Relaxed point defects in Sc4HfN5 (Immm)

Each is one defect in a periodic cell, named by the atoms that it adds and removes. Nearby atoms may have rearranged, and its site needn't be the most stable one. Unless it was free, the lattice is the bulk crystal's, which may come from another functional.

One interstitial B atom (BHf7N35Sc28), relaxed in r2SCAN with the lattice free:
71
Lattice="-3.1811 -9.0152 0.0488 -4.7743 2.2114 8.0073 -4.771 2.2968 -8.0294" pbc="T T T"
Sc -6.329 -4.424 -6.425
N -6.347 -2.198 -6.418
Sc -6.376 0.037 -6.387
Sc -7.944 -6.456 -5.178
N -7.948 -4.416 -4.823
Sc -4.765 -2.294 -4.76
Sc -7.968 -2.237 -4.802
N -4.771 0.257 -4.616
B -4.771 1.367 -3.564
N -6.091 2.11 -3.293
N -6.634 -6.904 -3.247
Sc -9.522 -4.484 -3.205
Sc -6.389 -4.489 -3.197
N -9.548 -2.27 -3.193
N -6.367 -2.287 -3.186
N -3.177 -2.285 -3.186
Sc -6.468 -0.135 -3.134
Sc -3.066 -0.134 -3.148
Sc -4.752 -6.779 -1.578
N -11.099 -4.542 -1.581
N -4.796 -4.541 -1.551
Sc -7.976 -2.284 -1.592
Sc -4.767 -2.283 -1.594
N -1.581 -0.027 -1.582
Sc -7.96 2.218 -1.606
N -7.947 -4.522 -1.546
N -4.786 -0.061 -1.512
N -7.96 -0.023 -1.544
Sc -4.779 2.257 -1.45
N -6.362 -6.776 0.044
N -3.189 -6.76 -0.01
Hf -9.543 -4.505 0.026
Hf -6.367 -4.504 0.039
Hf -3.178 -4.516 0.012
N -9.538 -2.262 0.01
N -6.37 -2.278 0.027
N -3.167 -2.279 0.024
Hf -9.536 -0.004 0.017
Hf -6.361 -0.042 0.039
Hf -3.185 -0.041 0.01
N -9.52 2.239 -0.003
N -6.374 2.234 0.028
N -11.099 -4.502 1.53
N -1.612 -0.002 1.501
Sc -4.81 -6.73 1.616
N -7.961 -4.533 1.612
N -4.772 -4.516 1.589
N -7.966 -0.009 1.61
N -4.761 -0.034 1.594
Sc -7.926 2.248 1.628
Sc -7.95 -2.279 1.665
Sc -4.777 -2.293 1.666
Sc -4.772 2.226 1.662
Sc -9.542 -4.549 3.22
N -9.562 -2.284 3.231
N -6.365 -2.298 3.229
N -3.174 -2.289 3.231
Sc -6.344 -0.059 3.228
Sc -3.174 -0.058 3.199
N -6.358 2.205 3.21
N -6.341 -6.813 3.25
Sc -6.375 -4.54 3.25
N -7.99 -4.562 4.83
Sc -7.964 -2.312 4.814
Sc -4.788 -2.31 4.815
N -4.726 -0.061 4.817
Sc -4.736 2.193 4.776
Sc -6.365 -4.552 6.393
Sc -6.334 -0.086 6.397
N -6.362 -2.31 6.468
Hf -4.763 2.206 7.919
